Relaxed point defects in YbHo2N2 (P-3m1)

Each is one defect in a periodic cell, named by the atoms that it adds and removes. Nearby atoms may have rearranged, and its site needn't be the most stable one. Unless it was free, the lattice is the bulk crystal's, which may come from another functional.

One N vacancy (Ho24N23Yb12, net moment 2.5 μB), relaxed in r2SCAN+D4:
59
Lattice="6.9166 0 -8.6017 -3.4583 5.9899 -8.6017 3.4583 5.9899 8.6017" pbc="T T T"
Yb 3.464 6.003 -17.16
Ho 1.649 6.942 -11.277
Ho 5.267 6.942 -11.277
Ho 3.46 3.997 -11.235
N 1.728 5.002 -10.054
N 5.19 5.003 -10.052
Yb 1.724 2.985 -8.566
Yb 5.196 2.983 -8.559
Yb 0.001 5.989 -8.564
Yb 6.917 5.991 -8.564
Yb 3.459 5.917 -8.542
Yb 5.25 9.022 -8.542
N 5.189 1.003 -7.072
N 0 3.992 -7.076
N 3.456 4.005 -7.079
N 6.92 3.989 -7.072
N -1.734 6.988 -7.072
N 1.728 6.983 -7.077
N 5.193 6.989 -7.077
N 3.455 9.987 -7.077
N 6.908 9.976 -7.079
Ho 3.457 2.003 -5.903
Ho 6.917 1.997 -5.87
Ho -1.734 4.987 -5.903
Ho 1.725 4.988 -5.893
Ho 5.192 4.991 -5.896
Ho -0.003 7.983 -5.896
Ho 3.458 7.987 -5.922
Ho 6.922 7.984 -5.893
Ho 5.186 10.986 -5.896
Ho 6.916 4.085 -2.675
Ho 1.718 0.995 -2.626
Ho 0.009 3.985 -2.626
Ho 3.461 3.99 -2.634
Ho 1.741 6.985 -2.631
Ho 5.184 7 -2.631
Ho 8.649 7 -2.626
Ho -0.004 9.983 -2.634
Ho 3.45 9.974 -2.631
N 3.467 1.988 -1.451
N 1.735 4.989 -1.451
N 5.197 4.988 -1.452
N 8.634 4.988 -1.451
N -0.008 7.981 -1.452
N 6.916 7.993 -1.451
N 1.724 10.978 -1.451
N 0 1.997 -1.444
N 3.458 7.987 -1.448
Yb 1.715 2.994 0.043
Yb 3.452 5.999 0.036
Yb 6.916 5.99 0.038
Yb 1.74 8.986 0.036
Yb 5.124 3.031 0.06
N 3.469 3.989 1.523
N 1.73 6.989 1.525
N 5.186 6.989 1.525
Ho 1.735 4.99 2.699
Ho 5.187 4.997 2.709
Ho 3.458 7.987 2.704
